Relaxed structures from a DFT study of the etch step (*O)Si(OH)3 + H2O(g) + NH3(g) → *OH + NH3(g) + Si(OH)4(g) (H2O breaking the last Si-O back bond, with NH3 as the proton's relay; once the site has reacted with 2 H2O) on α-cristobalite SiO2(101) with 4.9 single silanols per nm²

They can include metastable forms, forms that only their symmetry keeps from distorting, and reference structures, such as a clean host or a free molecule. Many lattices were held, and may come from another functional. Learned potentials proposed many of the starting structures, and made any amorphous part.

A slab (25 H, 1 N, 67 O and 32 Si atoms), relaxed in r2SCAN+rVV10 with the first 40 atoms held:
125
Lattice="12.8567 0 0 -2.0524 12.6918 0 0 0 25" pbc="T T F"
H 7.08 2.814 6
H 3.353 5.987 6
H -0.375 9.16 6
H 8.755 12.333 6
H 1.73 0.184 6.474
H 10.859 3.357 6.474
H 7.132 6.53 6.474
H 3.405 9.703 6.474
O 5.86 1.102 7.332
O 2.133 4.275 7.332
O 11.262 7.448 7.332
O 7.535 10.621 7.332
Si 6.589 2.542 7.355
Si 2.862 5.715 7.355
Si -0.866 8.888 7.355
Si 8.264 12.061 7.355
Si 2.254 0.295 7.843
O 9.267 0.518 7.774
Si 11.383 3.467 7.843
O 5.539 3.691 7.774
Si 7.656 6.64 7.843
O 1.812 6.864 7.774
Si 3.929 9.813 7.843
O 10.941 10.037 7.774
O 0 2.816 7.898
O 9.129 5.989 7.898
O 5.402 9.162 7.898
O 1.675 12.335 7.898
Si 5.232 0.017 8.345
O 2.383 1.84 8.29
Si 1.505 3.19 8.345
O 11.512 5.013 8.29
Si 10.634 6.363 8.345
O 7.785 8.186 8.29
Si 6.907 9.536 8.345
O 4.058 11.358 8.29
O 7.806 2.577 8.414
O 4.078 5.75 8.414
O 0.351 8.923 8.414
O 9.481 12.096 8.414
Si 9.115 1.724 8.842
Si 10.769 11.24 8.839
O 10.409 2.687 8.865
Si 5.378 4.891 8.853
O 6.682 5.847 8.868
Si 1.652 8.065 8.858
O 2.955 9.02 8.868
O -0.771 12.179 8.871
O 1.524 3.898 9.784
O 10.666 6.99 9.831
O 6.947 10.143 9.834
O 5.231 0.561 9.894
O 8.991 1.135 10.333
O 5.196 4.291 10.343
O 10.432 10.679 10.313
O 1.469 7.506 10.368
O 0.331 2.065 11.198
Si 0.922 3.574 11.234
O 9.238 5.274 11.223
Si 4.501 0.366 11.335
Si 10.004 6.701 11.268
O 5.554 8.387 11.265
Si 6.275 9.845 11.264
O 1.698 11.613 11.311
O 3.441 1.585 11.543
O -0.214 4.664 11.607
O 8.971 7.886 11.625
O 5.223 11.038 11.551
Si 9.564 1.32 11.833
O -0.394 10.03 11.785
Si 11.027 10.765 11.804
Si 5.691 4.427 11.878
Si 1.923 7.647 11.919
O 11.069 0.768 12.015
O 7.181 3.841 12.089
O 3.412 7.075 12.15
Si 12.615 1.055 12.336
O 9.597 2.873 12.285
O 2.113 3.73 12.304
O 5.763 5.978 12.327
Si 1.053 10.518 12.314
O -1.548 12.297 12.279
H 6.049 12.433 12.294
Si 8.721 4.226 12.353
O 11.157 6.703 12.403
Si 4.972 7.384 12.401
O 1.966 9.196 12.403
O 7.432 9.886 12.396
H 4.703 10.908 12.386
O 5.474 0.438 12.636
Si 3.316 2.717 12.715
Si -0.395 5.808 12.746
O 8.593 0.442 12.779
O 4.683 3.587 12.818
O 0.895 6.779 12.818
Si 8.743 9.023 12.758
O 10.024 10.014 12.826
O -0.003 1.734 13.794
O 8.895 4.909 13.831
O 0.853 11.181 13.805
H 0.149 11.845 13.799
O 5.182 8.034 13.883
O 4.117 11.06 13.87
H 0.931 1.82 14.077
O 2.877 2.036 14.105
H 6.105 8.162 14.15
H 7.743 0.894 14.231
H 9.797 4.875 14.184
O -0.749 5.098 14.17
O 8.398 8.316 14.185
Si 3.748 12.646 14.167
H -0.368 4.225 14.329
H 8.788 7.451 14.353
H 4.264 10.421 14.573
O 6.965 0.85 14.819
H 3.401 2.312 14.952
H 5.506 5.517 15.034
H 6.831 4.571 15.121
H 1.826 12.14 15.052
O 4.634 0.01 15.285
N 5.967 4.811 15.601
H 4.901 3.433 15.923
O 4.238 2.712 16.131
H 4.742 1.895 16.247
H 6.232 5.264 16.47

A slab (25 H, 1 N, 67 O and 32 Si atoms), relaxed in r2SCAN+rVV10 with the first 40 atoms held:
125
Lattice="12.8567 0 0 -2.0524 12.6918 0 0 0 25" pbc="T T F"
H 7.08 2.814 6
H 3.353 5.987 6
H -0.375 9.16 6
H 8.755 12.333 6
H 1.73 0.184 6.474
H 10.859 3.357 6.474
H 7.132 6.53 6.474
H 3.405 9.703 6.474
O 5.86 1.102 7.332
O 2.133 4.275 7.332
O 11.262 7.448 7.332
O 7.535 10.621 7.332
Si 6.589 2.542 7.355
Si 2.862 5.715 7.355
Si -0.866 8.888 7.355
Si 8.264 12.061 7.355
Si 2.254 0.295 7.843
O 9.267 0.518 7.774
Si 11.383 3.467 7.843
O 5.539 3.691 7.774
Si 7.656 6.64 7.843
O 1.812 6.864 7.774
Si 3.929 9.813 7.843
O 10.941 10.037 7.774
O 0 2.816 7.898
O 9.129 5.989 7.898
O 5.402 9.162 7.898
O 1.675 12.335 7.898
Si 5.232 0.017 8.345
O 2.383 1.84 8.29
Si 1.505 3.19 8.345
O 11.512 5.013 8.29
Si 10.634 6.363 8.345
O 7.785 8.186 8.29
Si 6.907 9.536 8.345
O 4.058 11.358 8.29
O 7.806 2.577 8.414
O 4.078 5.75 8.414
O 0.351 8.923 8.414
O 9.481 12.096 8.414
Si 9.115 1.722 8.833
Si 5.379 4.897 8.838
Si 10.77 11.238 8.841
O 10.403 2.693 8.864
O 6.684 5.845 8.869
Si 1.65 8.062 8.857
O 2.954 9.016 8.866
O -0.774 12.182 8.866
O 1.534 3.908 9.781
O 10.645 6.986 9.837
O 6.963 10.149 9.829
O 5.241 0.534 9.918
O 8.982 1.099 10.304
O 5.192 4.304 10.332
O 1.465 7.456 10.345
O 10.449 10.658 10.306
O 0.255 2.115 11.159
Si 0.882 3.602 11.213
O 9.18 5.354 11.286
Si 9.986 6.765 11.287
O 5.495 8.472 11.259
Si 6.249 9.919 11.252
Si 4.558 0.405 11.407
O 3.531 1.683 11.523
O 5.231 11.138 11.499
O 1.715 11.682 11.457
O -0.239 4.715 11.562
O 8.983 7.973 11.638
Si 9.545 1.309 11.8
Si 5.679 4.502 11.85
O -0.362 10.053 11.77
Si 11.075 10.807 11.786
Si 1.919 7.64 11.89
O 11.042 0.766 12.02
O 7.143 3.861 12.124
O 3.408 7.045 12.13
O 9.586 2.889 12.162
O -1.533 12.359 12.169
H 5.983 12.48 12.227
Si 12.594 1.071 12.294
O 2.048 3.732 12.32
Si 8.703 4.216 12.323
O 5.802 6.054 12.282
O 1.984 9.186 12.317
H 4.609 11.031 12.31
O 11.141 6.737 12.423
Si 4.95 7.435 12.374
O 7.397 9.922 12.404
Si 1.067 10.523 12.391
O 8.548 0.466 12.739
Si 3.312 2.79 12.689
Si -0.408 5.831 12.728
O 5.479 0.537 12.751
O 4.636 3.744 12.832
O 0.892 6.784 12.814
Si 8.753 9.131 12.754
O 10.037 10.108 12.819
O 3.884 11.018 13.586
O -0.028 1.754 13.757
O 8.867 4.737 13.879
O 5.139 8.072 13.869
O 0.704 10.993 13.885
H 0.886 1.72 14.089
O 2.91 2.146 14.119
O -0.765 5.078 14.136
H 6.054 8.25 14.129
H 4.262 10.316 14.129
H 9.787 4.807 14.181
O 8.437 8.472 14.215
H 7.998 0.108 14.347
H -0.373 4.203 14.259
Si 3.739 12.622 14.299
H 1.311 11.517 14.441
H 3.717 1.815 14.597
H 9.148 7.988 14.643
H 5.774 4.468 14.698
H 7.377 4.022 14.767
O 7.272 0.055 14.993
O 5.276 1.565 15.014
H 6.056 2.82 15.039
N 6.441 3.858 15.171
O 2.611 12.042 15.445
H 2.722 11.099 15.608
H 5.184 1.336 15.949
H 6.465 4.097 16.158

A slab (25 H, 1 N, 67 O and 32 Si atoms), relaxed in r2SCAN+rVV10 with the first 40 atoms held:
125
Lattice="12.8567 0 0 -2.0524 12.6918 0 0 0 25" pbc="T T F"
H 7.08 2.814 6
H 3.353 5.987 6
H -0.375 9.16 6
H 8.755 12.333 6
H 1.73 0.184 6.474
H 10.859 3.357 6.474
H 7.132 6.53 6.474
H 3.405 9.703 6.474
O 5.86 1.102 7.332
O 2.133 4.275 7.332
O 11.262 7.448 7.332
O 7.535 10.621 7.332
Si 6.589 2.542 7.355
Si 2.862 5.715 7.355
Si -0.866 8.888 7.355
Si 8.264 12.061 7.355
Si 2.254 0.295 7.843
O 9.267 0.518 7.774
Si 11.383 3.467 7.843
O 5.539 3.691 7.774
Si 7.656 6.64 7.843
O 1.812 6.864 7.774
Si 3.929 9.813 7.843
O 10.941 10.037 7.774
O 0 2.816 7.898
O 9.129 5.989 7.898
O 5.402 9.162 7.898
O 1.675 12.335 7.898
Si 5.232 0.017 8.345
O 2.383 1.84 8.29
Si 1.505 3.19 8.345
O 11.512 5.013 8.29
Si 10.634 6.363 8.345
O 7.785 8.186 8.29
Si 6.907 9.536 8.345
O 4.058 11.358 8.29
O 7.806 2.577 8.414
O 4.078 5.75 8.414
O 0.351 8.923 8.414
O 9.481 12.096 8.414
Si 9.114 1.719 8.831
Si 5.376 4.896 8.845
Si 10.773 11.241 8.846
O 10.403 2.689 8.859
O 6.685 5.84 8.869
Si 1.649 8.064 8.855
O 2.956 9.012 8.867
O -0.773 12.186 8.864
O 1.514 3.917 9.771
O 10.642 7.012 9.828
O 7.022 10.133 9.825
O 5.234 0.545 9.915
O 8.995 1.086 10.306
O 5.171 4.32 10.347
O 1.433 7.48 10.35
O 10.49 10.701 10.337
O 0.135 2.221 11.203
Si 0.85 3.672 11.206
Si 6.217 9.972 11.206
O 9.005 5.605 11.333
Si 9.95 6.918 11.275
O 5.499 8.499 11.257
O 5.167 11.171 11.267
Si 4.566 0.387 11.409
O 1.657 11.696 11.409
O -0.238 4.82 11.53
O 3.558 1.675 11.566
O 9.037 8.205 11.575
Si 9.495 1.51 11.776
O 9.643 3.127 11.847
Si 11.016 10.936 11.846
Si 5.654 4.528 11.87
Si 1.882 7.672 11.894
O -0.431 10.181 11.982
O 7.131 3.9 12.119
O 3.375 7.094 12.116
H 4.589 11.096 12.077
O 10.917 0.899 12.213
O -1.626 12.499 12.194
O 2.062 3.79 12.266
Si 8.68 4.343 12.269
O 5.751 6.081 12.288
O 1.925 9.216 12.332
H 7.502 0.755 12.424
Si 12.497 1.203 12.371
O 11.1 6.817 12.416
Si 4.921 7.473 12.362
O 7.307 10.029 12.418
Si 1.071 10.586 12.435
O 5.538 0.415 12.732
Si 3.283 2.812 12.686
Si -0.454 5.901 12.716
Si 8.691 9.275 12.746
O 8.363 0.998 12.816
O 0.853 6.841 12.838
O 4.655 3.705 12.861
O 9.927 10.306 12.87
O 3.931 10.88 13.437
O -0.059 1.898 13.813
O 8.9 4.655 13.868
O 5.063 8.137 13.853
H 4.055 10.027 13.873
O 0.978 11.18 13.933
H 0.886 1.909 14.072
O 2.77 2.206 14.092
H 9.828 4.777 14.132
O 12.022 5.112 14.098
H 5.972 8.316 14.137
H 6.054 2.918 14.205
H -0.439 4.237 14.217
O 8.382 8.528 14.164
H 7.87 0.032 14.305
Si 3.596 12.286 14.321
H 3.432 1.566 14.49
H 9.095 8.031 14.573
H 7.6 3.358 14.682
H 1.575 10.929 14.668
O 7.124 0.123 14.918
N 6.781 2.782 14.918
O 4.672 0.835 15.009
H 7.009 1.735 14.95
O 2.993 11.315 15.661
H 6.399 3.062 15.816
H 4.418 0.511 15.881
H 3.535 10.555 15.889

A slab (25 H, 1 N, 67 O and 32 Si atoms), relaxed in r2SCAN+rVV10 with the first 40 atoms held:
125
Lattice="12.8567 0 0 -2.0524 12.6918 0 0 0 25" pbc="T T F"
H 7.08 2.814 6
H 3.353 5.987 6
H -0.375 9.16 6
H 8.755 12.333 6
H 1.73 0.184 6.474
H 10.859 3.357 6.474
H 7.132 6.53 6.474
H 3.405 9.703 6.474
O 5.86 1.102 7.332
O 2.133 4.275 7.332
O 11.262 7.448 7.332
O 7.535 10.621 7.332
Si 6.589 2.542 7.355
Si 2.862 5.715 7.355
Si -0.866 8.888 7.355
Si 8.264 12.061 7.355
Si 2.254 0.295 7.843
O 9.267 0.518 7.774
Si 11.383 3.467 7.843
O 5.539 3.691 7.774
Si 7.656 6.64 7.843
O 1.812 6.864 7.774
Si 3.929 9.813 7.843
O 10.941 10.037 7.774
O 0 2.816 7.898
O 9.129 5.989 7.898
O 5.402 9.162 7.898
O 1.675 12.335 7.898
Si 5.232 0.017 8.345
O 2.383 1.84 8.29
Si 1.505 3.19 8.345
O 11.512 5.013 8.29
Si 10.634 6.363 8.345
O 7.785 8.186 8.29
Si 6.907 9.536 8.345
O 4.058 11.358 8.29
O 7.806 2.577 8.414
O 4.078 5.75 8.414
O 0.351 8.923 8.414
O 9.481 12.096 8.414
Si 9.106 1.716 8.848
Si 5.381 4.892 8.843
Si 10.776 11.242 8.845
O 10.405 2.68 8.861
O 6.68 5.849 8.868
Si 1.653 8.068 8.856
O 2.958 9.016 8.867
O -0.772 12.188 8.869
O 5.262 0.63 9.837
O 1.522 3.837 9.823
O 10.65 7.008 9.826
O 6.925 10.172 9.822
O 8.943 1.115 10.333
O 5.201 4.281 10.33
O 10.53 10.687 10.343
O 1.462 7.524 10.372
O 0.008 2.197 11.227
Si 0.818 3.599 11.247
O 9.05 5.491 11.265
Si 9.943 6.841 11.26
O 5.534 8.477 11.278
Si 6.21 9.966 11.25
Si 4.697 0.509 11.352
O 3.497 1.644 11.489
O 5.104 11.107 11.456
O 1.87 11.753 11.459
O -0.193 4.821 11.556
O 8.992 8.102 11.572
Si 9.376 1.438 11.857
Si 5.644 4.49 11.865
Si 1.908 7.72 11.918
Si 11.035 10.92 11.858
O 9.583 3.045 12.031
O -0.345 10.29 12.021
O 10.817 0.799 12.23
O 7.113 3.888 12.194
O 5.756 6.05 12.24
O 3.391 7.131 12.174
Si 8.668 4.332 12.33
O -1.695 12.482 12.252
Si 12.374 1.166 12.386
O 1.96 3.603 12.399
O 11.098 6.791 12.4
Si 4.959 7.441 12.372
O 1.975 9.27 12.367
O 7.378 10.044 12.383
Si 1.18 10.673 12.408
H 4.722 11.153 12.355
O 5.76 0.758 12.498
H 7.298 0.755 12.538
Si 3.296 2.722 12.665
Si -0.432 5.918 12.723
Si 8.704 9.201 12.728
O 4.563 3.736 12.808
O 0.847 6.903 12.838
O 8.266 0.852 12.863
O 10 10.169 12.858
H 5.921 1.616 13.713
O -0.201 1.86 13.84
O 8.904 4.862 13.857
O 5.219 8.033 13.882
O 1.165 11.325 13.932
H 0.725 1.858 14.123
O 3.039 1.984 14.111
H 9.83 4.886 14.143
O -0.785 5.158 14.125
H 6.154 8.079 14.143
O 8.336 8.456 14.139
H 4.665 9.661 14.136
O 4.424 10.61 14.089
H 3.287 1.051 14.154
H -0.432 4.267 14.239
H 8.154 0.133 14.425
H 6.671 3.024 14.363
H 8.863 7.691 14.39
N 6.189 2.168 14.627
H 0.573 10.884 14.551
H 2.467 11.945 15.021
H 5.341 2.379 15.147
H 6.804 1.55 15.174
O 5.758 12.619 15.326
Si 4.563 11.513 15.441
O 3.146 12.297 15.624
O 4.855 10.592 16.752
H 5.759 10.595 17.072

A slab (25 H, 1 N, 67 O and 32 Si atoms), relaxed in r2SCAN+rVV10 with the first 40 atoms held:
125
Lattice="12.8567 0 0 -2.0524 12.6918 0 0 0 25" pbc="T T F"
H 7.08 2.814 6
H 3.353 5.987 6
H -0.375 9.16 6
H 8.755 12.333 6
H 1.73 0.184 6.474
H 10.859 3.357 6.474
H 7.132 6.53 6.474
H 3.405 9.703 6.474
O 5.86 1.102 7.332
O 2.133 4.275 7.332
O 11.262 7.448 7.332
O 7.535 10.621 7.332
Si 6.589 2.542 7.355
Si 2.862 5.715 7.355
Si -0.866 8.888 7.355
Si 8.264 12.061 7.355
Si 2.254 0.295 7.843
O 9.267 0.518 7.774
Si 11.383 3.467 7.843
O 5.539 3.691 7.774
Si 7.656 6.64 7.843
O 1.812 6.864 7.774
Si 3.929 9.813 7.843
O 10.941 10.037 7.774
O 0 2.816 7.898
O 9.129 5.989 7.898
O 5.402 9.162 7.898
O 1.675 12.335 7.898
Si 5.232 0.017 8.345
O 2.383 1.84 8.29
Si 1.505 3.19 8.345
O 11.512 5.013 8.29
Si 10.634 6.363 8.345
O 7.785 8.186 8.29
Si 6.907 9.536 8.345
O 4.058 11.358 8.29
O 7.806 2.577 8.414
O 4.078 5.75 8.414
O 0.351 8.923 8.414
O 9.481 12.096 8.414
Si 5.381 4.895 8.841
Si 10.773 11.24 8.841
Si 9.108 1.716 8.855
O 10.406 2.679 8.862
O 6.682 5.849 8.866
Si 1.652 8.065 8.852
O 2.953 9.021 8.868
O -0.77 12.183 8.87
O 1.543 3.835 9.824
O 10.678 7.02 9.817
O 6.921 10.189 9.817
O 5.228 0.588 9.863
O 8.955 1.128 10.349
O 5.197 4.297 10.329
O 1.47 7.479 10.35
O 10.497 10.67 10.325
O 0.116 2.138 11.222
O 9.147 5.419 11.212
Si 0.859 3.575 11.256
Si 9.987 6.802 11.251
O 5.562 8.464 11.257
Si 6.239 9.951 11.257
Si 4.673 0.504 11.379
O 5.126 11.077 11.518
O 3.541 1.665 11.575
O -0.191 4.763 11.57
O 8.996 8.029 11.574
O 1.891 11.758 11.612
Si 11.063 10.854 11.823
Si 9.463 1.396 11.866
Si 5.689 4.507 11.851
Si 1.942 7.662 11.887
O -0.317 10.2 11.876
O 9.625 2.996 12.108
O 7.161 3.88 12.099
O 3.432 7.081 12.122
O 10.918 0.762 12.159
O 5.829 6.062 12.244
O -1.62 12.405 12.242
Si 8.71 4.305 12.304
O 2.012 9.216 12.316
O 5.851 0.764 12.448
Si 12.473 1.102 12.372
O 1.989 3.619 12.419
O 11.141 6.769 12.39
Si 4.989 7.431 12.354
O 7.426 10.009 12.371
Si 1.162 10.58 12.416
H 4.687 11.035 12.395
H 7.503 0.601 12.534
Si 3.333 2.775 12.736
Si -0.402 5.88 12.725
Si 8.738 9.143 12.722
O 4.6 3.785 12.802
O 0.894 6.848 12.821
O 10.051 10.093 12.839
O 8.419 0.721 12.895
H 5.878 1.407 13.279
O -0.121 1.777 13.834
O 8.901 4.907 13.811
O 5.192 8.06 13.857
O 0.995 11.072 13.979
H 9.811 4.886 14.144
O -0.758 5.154 14.141
H 6.118 8.128 14.142
O 8.371 8.402 14.132
H 4.461 9.678 14.145
O 4.149 10.601 14.051
H 0.79 1.735 14.159
O 3.059 2.081 14.185
H 6.877 3.027 14.272
H -0.364 4.288 14.301
H 8.816 7.569 14.324
H 3.693 1.432 14.531
N 6.241 2.286 14.546
H 0.443 10.515 14.535
H 8.024 0.041 14.559
H 2.114 11.992 14.87
H 5.471 2.726 15.038
H 6.729 1.681 15.203
O 2.847 12.504 15.274
Si 4.195 11.581 15.363
O 5.53 12.507 15.4
O 4.171 10.7 16.733
H 4.963 10.728 17.272

A slab (25 H, 1 N, 67 O and 32 Si atoms), relaxed in r2SCAN+rVV10 with the first 40 atoms held:
125
Lattice="12.8567 0 0 -2.0524 12.6918 0 0 0 25" pbc="T T F"
H 7.08 2.814 6
H 3.353 5.987 6
H -0.375 9.16 6
H 8.755 12.333 6
H 1.73 0.184 6.474
H 10.859 3.357 6.474
H 7.132 6.53 6.474
H 3.405 9.703 6.474
O 5.86 1.102 7.332
O 2.133 4.275 7.332
O 11.262 7.448 7.332
O 7.535 10.621 7.332
Si 6.589 2.542 7.355
Si 2.862 5.715 7.355
Si -0.866 8.888 7.355
Si 8.264 12.061 7.355
Si 2.254 0.295 7.843
O 9.267 0.518 7.774
Si 11.383 3.467 7.843
O 5.539 3.691 7.774
Si 7.656 6.64 7.843
O 1.812 6.864 7.774
Si 3.929 9.813 7.843
O 10.941 10.037 7.774
O 0 2.816 7.898
O 9.129 5.989 7.898
O 5.402 9.162 7.898
O 1.675 12.335 7.898
Si 5.232 0.017 8.345
O 2.383 1.84 8.29
Si 1.505 3.19 8.345
O 11.512 5.013 8.29
Si 10.634 6.363 8.345
O 7.785 8.186 8.29
Si 6.907 9.536 8.345
O 4.058 11.358 8.29
O 7.806 2.577 8.414
O 4.078 5.75 8.414
O 0.351 8.923 8.414
O 9.481 12.096 8.414
Si 9.112 1.718 8.85
Si 1.647 8.063 8.846
Si 10.772 11.239 8.839
O 10.407 2.682 8.864
Si 5.381 4.895 8.854
O 6.681 5.851 8.865
O 2.951 9.02 8.87
O -0.769 12.181 8.869
O 1.56 3.899 9.787
O 10.655 7.02 9.82
O 6.967 10.143 9.835
O 5.207 0.553 9.891
O 8.973 1.116 10.339
O 1.418 7.462 10.328
O 10.484 10.66 10.314
O 5.222 4.33 10.361
O 0.31 2.11 11.177
Si 0.926 3.603 11.23
O 9.228 5.36 11.244
Si 10.016 6.775 11.279
O 5.481 8.517 11.295
Si 6.317 9.907 11.289
Si 4.565 0.439 11.374
O 3.516 1.665 11.594
O -0.195 4.714 11.574
O 5.265 11.097 11.621
O 1.745 11.708 11.554
O 9.013 7.974 11.66
Si 9.563 1.361 11.832
Si 1.943 7.603 11.848
O -0.331 10.063 11.813
Si 11.09 10.813 11.797
Si 5.726 4.518 11.891
H 5.673 11.956 11.882
O 11.059 0.773 11.972
O 3.427 6.992 11.991
O 7.199 3.9 12.122
O 9.631 2.935 12.18
O -1.511 12.36 12.196
Si 12.602 1.076 12.296
O 2.084 3.748 12.344
O 5.827 6.082 12.309
O 2.055 9.161 12.285
Si 8.75 4.275 12.351
O 11.204 6.764 12.379
Si 4.937 7.427 12.363
O 7.473 9.918 12.413
Si 1.123 10.476 12.373
O 5.659 0.578 12.555
Si 3.348 2.817 12.737
Si -0.377 5.841 12.728
O 8.602 0.504 12.799
O 4.679 3.731 12.837
O 0.931 6.796 12.82
Si 8.814 9.107 12.81
O 10.093 10.099 12.844
H 4.575 10.966 13.151
H 8.178 0.868 13.616
O -0.056 1.754 13.764
O 8.958 4.88 13.846
O 5.095 7.998 13.883
O 0.957 10.92 13.95
O 4.212 11.172 14.044
Si 5.864 0.055 14.101
H 0.859 1.79 14.093
H 9.871 5.024 14.138
O -0.74 5.121 14.143
H 4.719 8.857 14.119
O 2.942 2.203 14.182
H -0.405 4.226 14.281
O 8.685 8.476 14.293
H 3.496 1.464 14.543
H 7.831 8.102 14.535
H 0.561 10.256 14.524
O 6.98 0.998 14.789
H 1.812 12.141 14.757
O 4.466 0.203 14.947
H 7.448 5.616 14.989
H 5.973 6.348 15.137
H 6.621 1.851 15.203
H 4.888 3.028 15.613
N 6.605 5.673 15.558
H 6.086 4.031 15.696
O 5.826 3.068 15.83
H 6.868 6.023 16.473

A slab (25 H, 1 N, 67 O and 32 Si atoms), relaxed in r2SCAN+rVV10 with the first 40 atoms held:
125
Lattice="12.8567 0 0 -2.0524 12.6918 0 0 0 25" pbc="T T F"
H 7.08 2.814 6
H 3.353 5.987 6
H -0.375 9.16 6
H 8.755 12.333 6
H 1.73 0.184 6.474
H 10.859 3.357 6.474
H 7.132 6.53 6.474
H 3.405 9.703 6.474
O 5.86 1.102 7.332
O 2.133 4.275 7.332
O 11.262 7.448 7.332
O 7.535 10.621 7.332
Si 6.589 2.542 7.355
Si 2.862 5.715 7.355
Si -0.866 8.888 7.355
Si 8.264 12.061 7.355
Si 2.254 0.295 7.843
O 9.267 0.518 7.774
Si 11.383 3.467 7.843
O 5.539 3.691 7.774
Si 7.656 6.64 7.843
O 1.812 6.864 7.774
Si 3.929 9.813 7.843
O 10.941 10.037 7.774
O 0 2.816 7.898
O 9.129 5.989 7.898
O 5.402 9.162 7.898
O 1.675 12.335 7.898
Si 5.232 0.017 8.345
O 2.383 1.84 8.29
Si 1.505 3.19 8.345
O 11.512 5.013 8.29
Si 10.634 6.363 8.345
O 7.785 8.186 8.29
Si 6.907 9.536 8.345
O 4.058 11.358 8.29
O 7.806 2.577 8.414
O 4.078 5.75 8.414
O 0.351 8.923 8.414
O 9.481 12.096 8.414
Si 9.111 1.72 8.847
Si 5.38 4.893 8.85
Si 1.648 8.06 8.844
Si 10.778 11.24 8.846
O 10.407 2.683 8.864
O 6.68 5.851 8.866
O 2.95 9.019 8.868
O -0.77 12.189 8.866
O 1.533 3.92 9.775
O 10.667 7.011 9.823
O 6.928 10.155 9.837
O 5.198 0.579 9.883
O 8.962 1.127 10.338
O 5.216 4.295 10.343
O 1.435 7.417 10.31
O 10.551 10.673 10.338
O 0.254 2.169 11.189
Si 0.883 3.657 11.215
O 9.177 5.388 11.238
Si 4.498 0.467 11.342
Si 9.988 6.791 11.263
O 5.457 8.492 11.255
Si 6.244 9.91 11.279
O 1.656 11.745 11.46
O 3.465 1.711 11.557
O -0.228 4.782 11.553
O 9.001 8.018 11.595
O 5.178 11.07 11.657
Si 9.527 1.379 11.836
Si 1.935 7.623 11.832
Si 5.705 4.503 11.873
Si 11.07 10.868 11.856
H 5.576 11.934 11.906
O 11.023 0.801 12
O -0.359 10.137 12.036
O 7.176 3.895 12.142
O 3.401 6.991 12.061
O 2.072 9.203 12.136
O 9.608 2.958 12.185
O 5.815 6.071 12.244
O -1.553 12.423 12.234
Si 12.559 1.138 12.318
O 2.056 3.822 12.311
Si 8.723 4.294 12.347
Si 4.928 7.42 12.35
O 11.135 6.785 12.408
O 7.393 9.914 12.419
Si 1.164 10.514 12.388
O 5.565 0.597 12.554
Si 3.294 2.86 12.706
Si -0.408 5.894 12.724
O 8.55 0.529 12.791
O 4.654 3.733 12.83
O 0.88 6.871 12.807
Si 8.755 9.125 12.756
O 9.995 10.16 12.834
H 4.474 10.929 13.362
H 8.138 0.912 13.606
O -0.095 1.837 13.777
O 8.959 4.922 13.839
O 5.029 8.031 13.852
O 1.294 10.852 13.987
Si 5.797 0.18 14.119
H 0.827 1.875 14.089
O 2.825 2.257 14.135
H 9.878 4.903 14.15
O -0.752 5.151 14.135
H 5.887 8.369 14.141
O 8.472 8.409 14.19
O 4.068 11.277 14.18
H -0.372 4.275 14.275
H 2.16 10.548 14.314
H 9.047 7.68 14.439
H 3.442 1.627 14.58
O 6.955 1.115 14.729
H 1.744 12.383 14.869
O 4.442 0.41 15.028
H 7.265 5.501 14.985
H 5.71 6.007 15.047
H 6.68 1.88 15.348
N 6.431 5.517 15.568
H 6.171 3.914 16.005
O 6.14 2.945 16.299
H 6.642 6.09 16.379
H 5.226 2.751 16.525
